Relaxed structures from a DFT study of one H2O molecule in hydrogenated amorphous silicon carbonitride (SiCN:H) with 21% H (modelled as Si46N32C26H28)

They can include metastable forms, forms that only their symmetry keeps from distorting, and reference structures, such as a clean host or a free molecule. Many lattices were held, and may come from another functional. Learned potentials proposed many of the starting structures, and made any amorphous part.

A cell of the film with one added H2O (26 C, 30 H, 32 N, 1 O and 46 Si atoms), relaxed in r2SCAN+rVV10:
135
Lattice="10.6766 -0.1583 -0.1676 -0.1569 11.6929 0.0446 -0.16 0.0459 11.3852" pbc="T T T"
H 2.196 1.446 0.213
Si 6.565 5.171 0.166
H 1.841 7.64 0.179
Si 3.728 9.56 0.167
C 6.685 11.176 0.165
C 3.661 11.354 0.298
H 7.44 0.368 0.421
H 1.197 4.714 0.404
N 5.624 6.668 0.434
Si 4.699 2.994 0.49
H 1.404 11.104 0.766
H 10.517 7.006 1.219
C 9.468 7.325 1.24
H 6.996 3.109 1.341
C 6.168 3.833 1.347
Si 9.339 9.14 1.413
N 4.886 9.083 1.517
H 9.827 0.624 1.657
N 3.867 2.129 1.746
Si 6.144 10.327 1.787
H 8.942 6.67 1.934
Si 4.984 7.386 1.929
H 2.602 8.035 1.943
Si 3.949 0.403 2
Si 1.018 11.175 2.172
H 2.608 6.326 2.278
H 0.48 1.855 2.354
H 5.953 4.089 2.387
C 7.74 9.528 2.358
N 0.073 9.743 2.428
C 0.029 0.864 2.476
C 3.135 7.262 2.506
H 6.255 0.86 2.595
H 3.922 2.647 2.628
H 6.93 6.06 2.682
C 5.632 0.016 2.95
H 3.837 4.817 2.967
H 8.058 10.339 3.048
N 2.509 11.501 3.112
C 6.271 6.736 3.243
Si 7.374 8.264 3.681
H 1.415 4.343 3.771
Si 10.383 8.983 3.821
N 3.918 4.84 3.981
Si 10.251 0.423 4.059
H 8.604 2.002 4.114
H 10.203 4.075 4.051
N 9.046 7.89 4.227
H 0.943 8.404 4.203
Si 2.919 7.684 4.342
N 8.684 1.015 4.377
O 9.375 4.286 4.509
H 1.473 1.911 4.623
Si 5.221 5.849 4.638
N 9.974 10.415 4.644
H 6.217 1.997 4.765
Si 2.341 4.943 4.781
Si 2.949 11.184 4.79
Si 5.853 0.567 4.945
N 6.448 9.128 4.872
N 4.367 7.199 5.136
C 3.271 9.388 5.063
N 0.678 1.605 5.185
H 9.634 4.939 5.195
N 1.783 6.585 5.158
H 7.516 6.569 5.577
Si 4.905 8.722 5.564
N 4.247 0.5 5.68
Si 8.754 7.313 5.838
H 9.112 3.131 6.017
N 1.737 11.143 5.98
Si 8.628 0.858 6.1
H 2.076 2.992 6.154
C 2.476 3.988 6.33
Si 9.969 9.87 6.317
C 5.546 5.238 6.39
Si 6.989 9.714 6.436
Si 0.857 7.089 6.549
C 6.909 11.608 6.453
Si 1.032 0.709 6.633
H 6.501 4.715 6.551
N 9.935 6.274 6.588
N 0.628 8.816 6.57
Si 2.152 9.616 6.551
N 8.802 2.454 6.721
C 10.053 -0.111 6.929
C 8.539 8.854 6.913
Si 4.276 3.98 7.024
H 7.682 6.017 7.274
C 5.536 8.839 7.315
Si 4.116 1.003 7.468
N 4.956 2.496 7.644
Si 5.562 6.867 7.688
Si 2.04 4.733 8.028
C 2.181 1.012 8.148
C 1.434 6.476 8.216
C 7.326 6.525 8.166
Si 6.947 0.328 8.273
C 2.773 9.535 8.297
Si 8.917 2.721 8.409
Si 10.221 5.991 8.375
N 3.631 4.57 8.451
Si 8.228 8.056 8.589
Si 4.588 9.807 8.587
Si 9.836 -0.08 8.725
N 9.115 4.456 8.728
C 5.009 11.611 8.749
N 7.357 1.962 8.875
N 10.12 1.6 9.089
Si 1.929 11.028 9.072
N 8.072 11.064 9.107
Si 5.84 2.702 9.243
C 4.41 6.923 9.227
Si 2.599 7.764 9.174
N 1.246 3.853 9.264
Si 7.638 5.163 9.335
Si 1.134 2.138 9.376
C 9.793 7.486 9.489
N 0.308 10.682 9.479
C 6.048 4.413 9.823
Si 4.374 5.154 9.796
C 7.284 8.399 10.212
N 4.689 9.332 10.273
Si 5.535 7.846 10.433
Si 0.052 9.195 10.391
Si 5.105 0.226 10.617
N 5.073 1.967 10.619
Si 7.75 10.166 10.563
Si 1.888 3.893 10.933
Si 8.61 7.205 10.948
C 1.901 8.524 10.884
N 1.629 2.203 11.012
N 7.951 5.647 10.964
N 3.556 4.343 11.155
N 9.383 9.801 11.208

A cell of the film with one added H2O (26 C, 30 H, 32 N, 1 O and 46 Si atoms), relaxed in r2SCAN+rVV10:
135
Lattice="10.6766 -0.1583 -0.1676 -0.1569 11.6929 0.0446 -0.16 0.0459 11.3852" pbc="T T T"
Si 6.599 5.172 0.193
H 1.894 7.645 0.207
Si 3.776 9.548 0.175
C 6.726 11.186 0.185
H 2.234 1.514 0.257
C 3.689 11.336 0.262
H 7.481 0.377 0.443
H 1.246 4.764 0.43
Si 4.734 2.987 0.475
N 5.662 6.674 0.465
H 1.432 11.11 0.782
H 10.552 7.01 1.26
C 9.503 7.333 1.273
H 7.016 3.106 1.384
C 6.188 3.828 1.365
Si 9.377 9.148 1.442
N 4.932 9.096 1.533
N 3.87 2.076 1.637
H 9.899 0.672 1.698
Si 6.192 10.335 1.804
Si 3.978 0.384 1.978
H 8.968 6.686 1.965
Si 5.02 7.405 1.956
H 2.65 8.099 1.999
Si 1.061 11.174 2.193
H 2.615 6.389 2.313
H 0.581 1.862 2.412
H 5.934 4.085 2.397
C 7.782 9.539 2.386
C 0.102 0.883 2.519
H 3.705 2.547 2.529
C 3.168 7.307 2.55
N 0.108 9.75 2.457
H 6.284 0.873 2.604
H 6.955 6.078 2.709
C 5.674 0.018 2.953
H 3.823 4.935 2.999
H 8.101 10.357 3.068
N 2.567 11.45 3.106
C 6.306 6.758 3.276
Si 7.419 8.283 3.715
H 1.367 4.454 3.823
Si 10.422 9.003 3.854
N 3.909 4.944 4.014
Si 10.313 0.442 4.098
H 8.612 1.976 4.107
O 3.329 2.43 4.246
H 3.795 3.312 4.25
N 9.091 7.898 4.258
H 0.989 8.449 4.257
N 8.723 1.003 4.397
Si 2.966 7.719 4.391
H 1.486 2.007 4.708
Si 5.255 5.892 4.677
N 10.016 10.431 4.679
H 6.254 1.972 4.788
Si 2.299 5.02 4.83
Si 2.99 11.167 4.794
H 3.787 1.841 4.891
N 6.495 9.154 4.903
Si 5.931 0.529 4.962
C 3.316 9.403 5.113
N 0.693 1.64 5.247
N 1.819 6.661 5.216
N 4.414 7.235 5.187
H 7.571 6.561 5.601
Si 4.954 8.755 5.606
N 4.327 0.448 5.719
Si 8.813 7.299 5.869
N 1.79 11.177 5.997
Si 8.683 0.87 6.126
H 9.508 3.012 6.133
H 2.039 3.084 6.212
C 7.13 -0.079 6.436
C 2.471 4.065 6.38
C 5.576 5.243 6.413
Si 10.013 9.885 6.354
Si 7.049 9.719 6.47
H 6.525 4.712 6.577
N 9.994 6.302 6.65
Si 0.897 7.134 6.611
N 0.676 8.858 6.628
Si 2.198 9.656 6.6
Si 1.079 0.727 6.67
N 8.841 2.502 6.716
C 8.589 8.854 6.94
C 10.101 -0.099 6.965
Si 4.287 4.004 7.054
H 7.73 6.017 7.304
C 5.592 8.853 7.348
Si 4.165 1 7.511
N 4.984 2.511 7.642
Si 5.607 6.881 7.717
Si 2.076 4.787 8.074
C 2.231 1.03 8.187
C 7.371 6.532 8.191
Si 7.004 0.336 8.292
C 1.487 6.522 8.271
C 2.826 9.569 8.34
Si 8.961 2.744 8.425
Si 10.271 6.014 8.415
N 3.666 4.576 8.492
Si 8.278 8.06 8.617
Si 4.642 9.817 8.614
Si 9.89 -0.063 8.758
N 9.16 4.469 8.766
C 5.07 11.617 8.768
N 7.402 1.984 8.854
N 10.165 1.626 9.099
N 8.123 11.084 9.141
Si 5.884 2.718 9.237
Si 2.649 7.79 9.208
Si 1.997 11.062 9.159
N 1.275 3.891 9.293
C 4.457 6.933 9.252
Si 1.176 2.172 9.4
Si 7.682 5.174 9.365
C 9.838 7.499 9.532
N 0.361 10.707 9.527
C 6.091 4.421 9.843
Si 4.418 5.168 9.825
C 7.332 8.406 10.241
N 4.748 9.33 10.292
Si 0.097 9.213 10.427
Si 5.587 7.847 10.457
Si 5.155 0.231 10.624
N 5.127 1.971 10.605
Si 7.795 10.175 10.589
C 1.954 8.533 10.918
N 1.64 2.24 11.04
Si 1.919 3.927 10.96
N 7.986 5.657 10.996
Si 8.652 7.214 10.981
N 3.595 4.357 11.177
N 9.423 9.813 11.242

A cell of the film with one added H2O (26 C, 30 H, 32 N, 1 O and 46 Si atoms), relaxed in r2SCAN+rVV10:
135
Lattice="10.6766 -0.1583 -0.1676 -0.1569 11.6929 0.0446 -0.16 0.0459 11.3852" pbc="T T T"
H 2.147 1.435 0.235
Si 6.514 5.168 0.188
H 1.792 7.64 0.204
Si 3.678 9.554 0.189
C 6.634 11.171 0.19
C 3.612 11.349 0.318
H 7.389 0.361 0.45
H 1.144 4.702 0.433
Si 4.652 2.988 0.508
N 5.573 6.664 0.456
H 1.353 11.095 0.787
H 10.462 6.996 1.245
C 9.414 7.321 1.264
H 6.941 3.127 1.416
C 6.105 3.839 1.372
Si 9.288 9.134 1.436
N 4.833 9.076 1.538
H 9.779 0.619 1.69
N 3.822 2.117 1.763
Si 6.094 10.314 1.809
Si 3.897 0.393 2.02
H 8.882 6.668 1.955
Si 4.935 7.379 1.955
H 2.549 8.015 1.969
Si 0.968 11.163 2.193
H 2.567 6.307 2.308
H 0.432 1.847 2.396
H 5.856 4.138 2.391
C 7.691 9.522 2.384
C -0.015 0.853 2.506
C 3.087 7.247 2.533
N 0.026 9.73 2.451
H 6.206 0.845 2.624
H 3.855 2.643 2.641
H 6.883 6.056 2.716
C 5.581 0.001 2.974
H 3.802 4.805 3.007
H 8.007 10.336 3.07
N 2.46 11.49 3.131
C 6.22 6.737 3.265
Si 7.325 8.255 3.706
H 1.362 4.335 3.798
Si 10.336 8.958 3.841
N 3.884 4.823 4.022
Si 10.201 0.394 4.083
H 8.551 1.955 4.097
H 6.925 3.328 4.201
N 8.996 7.87 4.249
H 0.892 8.373 4.219
O 7.648 3.965 4.334
N 8.627 0.975 4.39
Si 2.877 7.668 4.369
H 1.342 2.005 4.673
Si 5.193 5.84 4.669
N 9.932 10.391 4.667
H 6.13 1.958 4.79
Si 2.287 4.928 4.803
Si 2.894 11.169 4.808
N 6.4 9.13 4.894
Si 5.792 0.521 4.963
C 3.221 9.377 5.085
N 0.593 1.602 5.234
H 7.942 3.75 5.244
N 1.748 6.576 5.192
N 4.33 7.194 5.154
H 7.459 6.552 5.599
Si 4.857 8.717 5.585
N 4.195 0.479 5.704
Si 8.712 7.271 5.856
N 1.685 11.133 5.998
Si 8.577 0.832 6.114
H 9.593 2.845 6.193
H 2.045 2.976 6.201
Si 9.922 9.846 6.34
C 2.422 3.983 6.362
C 5.48 5.25 6.438
Si 6.945 9.697 6.46
C 6.858 11.601 6.475
H 6.431 4.732 6.618
N 9.89 6.267 6.633
Si 0.807 7.07 6.574
N 0.583 8.802 6.591
Si 2.103 9.605 6.571
Si 0.985 0.692 6.661
N 8.777 2.482 6.702
C 8.491 8.834 6.93
C 9.844 11.565 6.992
Si 4.215 3.984 7.054
H 7.629 6.014 7.3
C 5.487 8.835 7.338
Si 4.064 0.997 7.489
N 4.898 2.494 7.657
Si 5.508 6.864 7.719
Si 1.987 4.73 8.061
C 2.131 1.003 8.171
C 1.389 6.472 8.249
C 7.275 6.52 8.194
Si 6.895 0.321 8.288
C 2.724 9.53 8.319
Si 8.867 2.72 8.428
Si 10.174 5.994 8.398
N 3.575 4.557 8.49
Si 8.181 8.047 8.611
Si 4.539 9.803 8.609
Si 9.785 -0.087 8.743
N 7.304 1.973 8.843
N 9.064 4.446 8.759
C 4.96 11.608 8.77
N 10.073 1.597 9.094
Si 1.879 11.02 9.097
N 8.018 11.07 9.133
Si 2.549 7.758 9.199
Si 5.786 2.704 9.254
N 1.191 3.846 9.292
C 4.356 6.92 9.256
Si 1.088 2.132 9.399
Si 7.588 5.158 9.359
C 9.744 7.483 9.518
N 0.256 10.679 9.502
C 5.997 4.409 9.844
Si 4.322 5.152 9.826
C 7.234 8.396 10.235
N 4.642 9.332 10.295
Si 0 9.191 10.417
Si 5.484 7.843 10.458
Si 5.058 0.22 10.639
N 5.036 1.962 10.636
Si 7.699 10.162 10.587
C 1.852 8.523 10.909
N 1.577 2.192 11.035
Si 1.835 3.884 10.962
N 7.9 5.643 10.988
Si 8.559 7.2 10.973
N 3.503 4.335 11.183
N 9.333 9.801 11.233

A cell of the film with one added H2O (26 C, 30 H, 32 N, 1 O and 46 Si atoms), relaxed in r2SCAN+rVV10:
135
Lattice="11.1336 0.1343 0.0898 0.134 11.1444 -0.0813 0.0886 -0.0813 11.3627" pbc="T T T"
H 3.152 3.125 0.065
C 9.509 6.232 0.144
H 4.299 6.589 0.221
H 1.116 1.544 0.3
H 1.027 4.172 0.326
H 10.227 5.439 0.385
Si 7.747 5.877 0.414
H 8.55 1.403 0.514
C 10.946 10.074 0.482
C 4.785 10.617 0.474
Si 1.548 10.301 0.615
O 1.8 4.442 0.842
N 6.966 7.391 0.843
Si 3.482 1.046 0.996
Si 6.244 3.468 1.02
C 9.676 7.515 1.006
C 8.217 10.193 1.028
C 1.616 0.928 1.059
Si 6.649 11.137 1.115
Si 4.088 8.831 1.257
N 7.598 4.498 1.483
N 6.415 1.802 1.558
Si 8.004 8.489 1.63
H 1.776 3.885 1.673
Si 9.826 10.54 1.829
H 4.952 5.319 1.862
H 0.999 5.972 1.975
C 2.452 9.408 2.001
H 3.975 3.91 2.159
C 5.007 4.272 2.207
N 10.231 0.919 2.582
Si 10.123 7.222 2.677
N 4.807 8.209 2.748
N 6.301 10.837 2.719
Si 0.883 1.204 2.771
C 3.759 1.27 2.813
N 0.518 6.362 2.795
Si 5.546 1.229 2.995
Si 8.413 4.594 3.081
N 10.454 9.07 3.126
N 1.652 2.993 3.23
N 9.879 3.725 3.193
Si 3.233 10.689 3.32
N 8.825 6.254 3.386
Si 1.124 9.235 3.389
Si 5.86 9.431 3.464
C 7.538 8.641 3.623
Si 9.658 2.04 3.702
C 1.467 10.961 3.893
Si 5.534 4.532 4.044
Si 3.1 2.476 4.135
Si 0.298 3.735 4.121
N 3.024 6.119 4.088
H 10.068 9.291 4.056
H 8.142 9.446 4.055
Si 4.327 7.261 4.176
Si 1.372 6.522 4.252
Si 7.601 6.985 4.423
C 5.845 6.311 4.491
C 4.516 10.18 4.526
N 5.751 1.53 4.637
C 7.252 3.948 4.562
N 11.034 2.298 4.751
N 1.276 8.18 4.762
N 8.659 1.43 5.018
C 4.219 3.769 5.213
Si 7.141 2.199 5.307
C 0.937 5.107 5.441
Si 4.519 0.627 5.503
N 2.899 1.395 5.513
Si 2.912 5.032 5.482
H 5.795 6.158 5.585
Si 1.474 0.342 5.713
H 10.064 4.378 6.042
N 8.208 6.459 6.003
C 3.9 7.928 6.03
Si 10.003 1.998 6.071
H 6.415 8.89 6.106
Si 4.994 9.376 6.109
Si 7.798 4.755 6.242
Si 2.132 8.503 6.28
C 9.384 3.719 6.597
N 11.18 0.909 6.731
H 4.206 7.116 6.696
N 2.241 10.189 6.653
H 3.157 5.594 6.831
H 7.862 7.007 6.795
N 6.483 2.161 6.949
H 10.136 9.377 6.924
Si 5.289 3.457 7.023
C 5.022 11.009 7.032
Si 0.559 5.815 7.41
N 6.461 4.697 7.471
H 8.819 11.189 7.492
C 1.065 7.675 7.626
Si 6.305 0.732 7.949
Si 3.342 10.85 7.877
H 2.446 2.046 8.065
H 1.587 4.996 8.114
Si 10.804 9.086 8.227
Si 0.362 0.851 8.319
C 8.029 0.241 8.437
Si 9.781 3.862 8.351
N 4.382 3.156 8.467
N 10.271 5.529 8.537
H 1.724 7.575 8.51
C 2.166 1.133 8.596
H 3.579 3.771 8.604
N 10.45 2.311 8.825
N 3.932 9.781 9.09
N 11.119 10.651 9.056
N 8.336 3.515 9.213
Si 6.921 4.487 9.26
Si 8.815 1.851 9.403
C 9.617 8.34 9.479
N 5.62 0.871 9.579
Si 9.257 6.527 9.632
H 2.372 1.313 9.655
H 3.227 9.372 9.698
Si 8.333 9.836 9.652
C 7.348 6.122 9.927
N 6.667 9.242 9.936
Si 4.957 2.423 9.972
Si 5.273 10.385 10.049
H 3.763 7.613 10.369
Si 10.116 10.875 10.538
N 6.064 3.594 10.599
Si 6.339 7.622 10.63
H 0.817 7.495 10.713
H 2.291 9.823 10.732
C 9.371 1.431 11.084
Si 10.679 8.348 11.138
N 3.815 2.219 11.209
C 4.504 7.522 11.169
H 10.079 2.215 11.364

A cell of the film with one added H2O (26 C, 30 H, 32 N, 1 O and 46 Si atoms), relaxed in r2SCAN+rVV10:
135
Lattice="11.1336 0.1343 0.0898 0.134 11.1444 -0.0813 0.0886 -0.0813 11.3627" pbc="T T T"
C 9.513 6.223 0.148
H 4.317 6.588 0.221
H 1.129 1.555 0.312
H 10.223 5.423 0.393
Si 7.748 5.876 0.418
H 8.542 1.393 0.516
C 10.947 10.067 0.487
C 4.792 10.612 0.48
Si 1.55 10.291 0.617
N 6.971 7.393 0.843
Si 3.485 1.044 1.001
Si 6.234 3.47 1.024
C 9.679 7.506 1.012
C 8.222 10.193 1.036
C 1.624 0.914 1.05
Si 6.651 11.135 1.121
Si 4.093 8.834 1.262
N 7.588 4.501 1.488
N 6.404 1.802 1.557
Si 8.006 8.49 1.636
Si 9.831 10.542 1.836
H 4.956 5.324 1.868
H 1.029 6.133 1.951
C 2.451 9.399 2.007
H 3.955 3.92 2.151
C 4.992 4.273 2.206
N 10.243 0.92 2.582
Si 10.114 7.215 2.685
N 6.308 10.838 2.727
Si 0.906 1.22 2.758
C 3.759 1.258 2.818
N 0.503 6.325 2.801
N 4.812 8.209 2.751
Si 5.543 1.227 3
Si 8.41 4.587 3.085
N 10.454 9.066 3.13
N 1.652 2.965 3.237
N 9.871 3.717 3.192
Si 3.233 10.685 3.328
N 8.824 6.248 3.398
Si 1.122 9.243 3.396
Si 5.864 9.432 3.47
C 7.54 8.637 3.629
Si 9.662 2.035 3.703
C 1.466 10.966 3.894
Si 5.526 4.529 4.044
Si 3.089 2.47 4.132
Si 0.305 3.725 4.095
N 3.022 6.125 4.083
H 10.068 9.287 4.06
H 8.145 9.441 4.063
Si 4.327 7.263 4.18
Si 1.37 6.522 4.254
Si 7.597 6.98 4.43
C 5.841 6.308 4.495
C 4.519 10.177 4.532
N 5.746 1.53 4.641
C 7.245 3.946 4.565
N 11.023 2.306 4.764
N 1.274 8.181 4.762
N 8.652 1.424 5.015
C 4.211 3.767 5.214
Si 7.137 2.197 5.308
C 0.93 5.11 5.433
Si 4.517 0.626 5.508
N 2.901 1.392 5.52
Si 2.909 5.032 5.476
H 5.788 6.153 5.588
Si 1.468 0.349 5.716
H 10.057 4.359 6.04
N 8.201 6.455 6.012
C 3.899 7.929 6.034
Si 9.991 1.995 6.069
H 6.417 8.883 6.112
Si 4.998 9.374 6.115
Si 7.787 4.751 6.247
Si 2.131 8.507 6.279
C 9.372 3.713 6.605
N 11.169 0.912 6.74
H 4.199 7.115 6.7
N 2.237 10.191 6.654
H 3.154 5.598 6.822
H 7.847 7.001 6.802
H 10.129 9.383 6.931
N 6.48 2.163 6.952
Si 5.279 3.455 7.027
C 5.028 11.007 7.037
Si 0.555 5.821 7.384
N 6.454 4.694 7.479
H 8.696 0.052 7.575
C 1.059 7.679 7.62
Si 3.345 10.848 7.876
Si 6.312 0.734 7.953
H 2.449 2.044 8.078
H 1.592 5.014 8.085
Si 10.802 9.089 8.23
Si 0.366 0.85 8.323
C 8.042 0.251 8.44
Si 9.779 3.868 8.351
N 4.373 3.151 8.471
N 10.284 5.528 8.543
H 1.719 7.571 8.503
C 2.168 1.127 8.599
H 3.55 3.739 8.614
N 10.483 2.335 8.863
N 3.934 9.785 9.096
N 11.119 10.654 9.063
N 8.342 3.518 9.222
Si 6.919 4.484 9.265
Si 8.827 1.858 9.42
C 9.619 8.338 9.483
N 5.633 0.872 9.585
Si 9.257 6.525 9.637
H 2.378 1.293 9.659
H 3.225 9.392 9.711
Si 8.337 9.839 9.655
C 7.349 6.12 9.929
N 6.672 9.243 9.935
Si 4.952 2.42 9.973
H 0.749 3.241 10.102
Si 5.277 10.388 10.052
H 1.103 4.721 10.262
H 3.77 7.615 10.368
Si 10.117 10.874 10.547
N 6.062 3.59 10.601
O 1.339 3.843 10.596
Si 6.346 7.625 10.63
H 0.812 7.481 10.722
H 2.286 9.781 10.739
C 9.374 1.43 11.098
Si 10.673 8.345 11.144
N 3.8 2.203 11.199
H 3.061 2.912 11.242
C 4.51 7.523 11.171
H 10.077 2.21 11.403

A cell of the film with one added H2O (26 C, 30 H, 32 N, 1 O and 46 Si atoms), relaxed in r2SCAN+rVV10:
135
Lattice="11.3335 0.0023 -0.0803 0.0021 11.3326 0.0532 -0.0801 0.0533 11.3846" pbc="T T T"
C 6.965 3.184 0.131
N 0.355 1.222 0.3
H 0.034 5.202 0.323
H 5.227 5.641 0.444
H 7.228 4.14 0.592
Si 3.077 4.628 0.645
H 5.57 4.09 0.748
Si 10.398 4.214 0.779
H 2.686 10.929 0.822
O 4.882 4.843 0.891
C 2.617 2.92 1.064
H 8.347 5.686 1.098
N 7.101 0.028 1.257
N 4.926 1.449 1.345
N 9.246 1.417 1.312
Si 6.562 1.742 1.448
C 9.902 9.942 1.442
H 1.667 3.172 1.588
Si 10.913 1.485 1.711
C 8.992 5.04 1.709
Si 8.707 11.184 1.939
N 11.118 3.233 1.999
C 2.526 5.474 2.231
H 1.466 5.761 2.159
H 10.299 9.285 2.222
Si 3.744 2.184 2.346
H 9.546 5.754 2.356
H 3.08 6.404 2.43
H 6.5 8.218 2.437
N 7.08 2.586 2.809
H 1.965 0.638 2.854
N 2.976 0.764 2.895
H 8.19 8.295 2.943
H 6.036 5.34 3.024
Si 8.043 4.097 3.066
C 7.157 8.311 3.314
H 2.316 8.571 3.324
C 11.194 1.022 3.571
Si 10.91 2.963 3.683
N 4.211 3.357 3.655
C 8.302 11.247 3.746
Si 2.745 4.407 3.882
C 6.723 5.124 3.867
N 4.934 9.982 3.925
Si 7.883 1.768 4.134
Si 6.76 9.994 4.093
C 9.139 3.213 4.304
N 2.502 8.508 4.325
Si 3.768 11.305 4.254
Si 10.122 11.034 4.455
C 1.313 3.352 4.558
Si 6.896 6.938 4.572
Si 5.677 3.683 4.721
H 4.666 0.985 4.797
H 2.425 6.485 4.804
Si 4.201 8.665 4.854
N 10.862 9.42 4.866
Si 1.201 1.418 5.001
N 2.94 5.637 5.088
N 5.216 7.233 5.129
N 6.731 2.247 5.414
C 2.252 11.191 5.395
Si 1.325 9.288 5.452
N 8.308 7.249 5.642
Si 9.839 8.232 5.84
N 6.922 10.097 5.816
N 9.686 0.209 5.99
Si 9.009 3.936 6.044
N 10.489 4.767 5.969
H 10.893 7.242 6.005
Si 4.291 6.036 6.066
N 5.131 4.544 6.192
Si 0.64 3.874 6.253
H 10.581 5.596 6.545
C 4.069 9.293 6.542
Si 8.379 10.578 6.608
C 0.464 2.038 6.66
H 3.327 3.09 6.755
N 7.758 4.899 6.887
N 1.525 8.512 6.957
Si 5.667 10.056 7.01
Si 3.063 10.823 7.013
Si 10.187 1.444 7.083
Si 7.371 1.891 7.059
N 8.946 2.598 7.101
Si 8.385 6.448 7.235
H 1.642 5.823 7.399
C 9.147 9.104 7.404
Si 6.209 4.366 7.524
H 9.806 6.449 7.622
N 7.704 0.294 7.693
C 1.223 4.872 7.731
N 3.87 6.667 7.71
Si 3.057 8.271 7.656
C 4.628 0.046 7.842
C 3.179 2.729 7.778
Si 1.646 1.689 8.041
H 10.087 9.375 7.953
C 6.242 2.687 8.147
Si 4.635 1.785 8.346
H 0.288 5.117 8.259
C 1.76 11.177 8.319
N 6.202 9.252 8.467
N 7.721 7.019 8.714
Si 7.817 8.717 8.794
C 10.308 0.815 8.857
Si 2.259 3.953 8.937
Si 0.115 10.771 8.859
Si 8.65 0.128 9.141
N 5.601 4.893 9.125
H 6.95 6.515 9.144
Si 4.327 6.058 9.287
N 3.333 9.063 9.327
Si 4.866 9.995 9.269
H 7.076 1.607 9.543
C 1.281 2.557 9.657
Si 5.927 3.274 9.881
Si 2.132 10.198 9.926
N 4.641 2.08 10.101
C 7.732 1.117 10.244
Si 10.964 2.075 10.171
C 2.892 5.232 10.222
H 2.065 5.966 10.161
H 4.868 7.123 10.191
N 0.36 9.785 10.206
C 8.464 9.824 10.158
N 5.415 10.687 10.732
N 9.829 3.267 10.773
H 10.244 7.883 11.121
Si 7.09 10.903 11.06
C 2.766 0.081 11.151
Si 4.466 0.739 11.198
Si 1.871 1.714 11.223
Si 10.099 9.365 11.161
Si 8.504 2.306 11.313

A cell of the film with one added H2O (26 C, 30 H, 32 N, 1 O and 46 Si atoms), relaxed in r2SCAN+rVV10:
135
Lattice="11.3335 0.0023 -0.0803 0.0021 11.3326 0.0532 -0.0801 0.0533 11.3846" pbc="T T T"
C 6.925 3.204 0.136
H 10.317 8.052 0.112
N 0.319 1.193 0.207
H 0.235 5.036 0.39
Si 2.75 4.6 0.602
H 6.834 4.146 0.688
H 4.433 8.949 0.684
Si 10.486 4.101 0.813
H 2.672 10.914 0.808
H 8.438 5.571 1.014
C 2.533 2.89 1.05
N 7.049 0.02 1.275
N 4.887 1.442 1.329
N 9.169 1.538 1.345
Si 6.516 1.786 1.422
C 10.17 10.433 1.444
O 4.049 8.645 1.522
Si 10.853 1.144 1.647
H 1.555 3.06 1.644
C 9.071 4.982 1.688
N 11.193 3.066 1.963
Si 8.636 11.318 1.966
C 2.59 5.486 2.236
H 1.622 6.015 2.243
H 4.436 9.244 2.201
H 10.556 9.717 2.187
Si 3.722 2.2 2.323
H 9.582 5.725 2.336
H 3.338 6.289 2.339
H 6.564 8.198 2.433
N 7.025 2.586 2.825
H 1.958 0.643 2.864
N 2.968 0.779 2.907
Si 8.066 4.072 3.031
H 6.071 5.348 2.983
H 8.241 8.299 3.004
C 7.19 8.319 3.328
H 2.355 8.515 3.317
C 11.197 0.941 3.595
Si 10.919 2.85 3.621
N 4.208 3.366 3.621
C 6.75 5.125 3.835
C 8.282 11.257 3.767
Si 2.739 4.39 3.876
N 4.936 9.976 3.92
Si 7.859 1.771 4.137
Si 6.771 9.995 4.107
C 9.148 3.173 4.273
N 2.512 8.49 4.326
Si 3.76 11.311 4.259
C 1.311 3.318 4.534
Si 10.116 11.005 4.49
Si 6.91 6.927 4.573
Si 5.69 3.678 4.681
H 4.665 0.977 4.814
H 2.426 6.473 4.796
Si 4.204 8.644 4.862
N 10.849 9.386 4.877
Si 1.196 1.386 4.999
N 2.933 5.622 5.081
N 5.224 7.217 5.124
N 6.722 2.246 5.419
Si 1.331 9.267 5.448
C 2.253 11.166 5.397
N 8.31 7.241 5.665
N 6.928 10.081 5.831
N 10.482 4.756 5.939
Si 9.838 8.211 5.871
N 9.681 0.175 6.014
Si 9.005 3.921 6.009
Si 4.29 6.016 6.059
H 10.898 7.231 6.06
Si 0.63 3.858 6.216
N 5.137 4.529 6.166
H 10.569 5.576 6.528
C 4.082 9.275 6.548
C 0.455 2.025 6.644
Si 8.373 10.563 6.643
H 3.327 3.075 6.72
N 7.754 4.884 6.876
N 1.533 8.505 6.959
Si 5.675 10.042 7.022
Si 3.065 10.802 7.013
Si 10.178 1.44 7.068
Si 7.36 1.89 7.065
N 8.938 2.589 7.079
Si 8.382 6.425 7.254
H 1.614 5.825 7.362
C 9.15 9.093 7.438
Si 6.203 4.349 7.511
H 9.804 6.412 7.637
N 7.69 0.291 7.712
C 3.177 2.72 7.744
C 1.214 4.869 7.701
N 3.865 6.645 7.709
Si 3.064 8.251 7.655
C 4.627 11.368 7.893
Si 1.641 1.686 8.017
H 10.092 9.369 7.981
C 6.235 2.68 8.161
H 0.277 5.096 8.234
Si 4.63 1.782 8.332
C 1.753 11.169 8.309
N 6.217 9.255 8.491
N 7.729 7.009 8.737
C 10.295 0.823 8.835
Si 7.831 8.708 8.832
Si 0.103 10.784 8.836
Si 2.258 3.949 8.898
N 5.601 4.887 9.106
Si 8.639 0.16 9.16
H 6.98 6.493 9.192
Si 4.361 6.062 9.294
N 3.329 9.064 9.326
Si 4.865 9.998 9.266
H 7.075 1.628 9.556
C 1.274 2.563 9.621
Si 5.886 3.285 9.905
Si 2.127 10.201 9.916
N 4.595 2.079 10.08
Si 10.946 2.091 10.127
H 4.848 7.164 10.149
C 2.9 5.215 10.222
H 2.154 6.038 10.151
N 0.342 9.803 10.196
C 8.477 9.848 10.2
C 7.734 1.157 10.272
N 9.847 3.291 10.746
N 5.403 10.692 10.735
C 2.748 0.074 11.14
Si 7.079 10.937 11.07
Si 4.436 0.751 11.183
Si 1.832 1.692 11.182
Si 10.168 9.561 11.199
Si 8.477 2.413 11.32
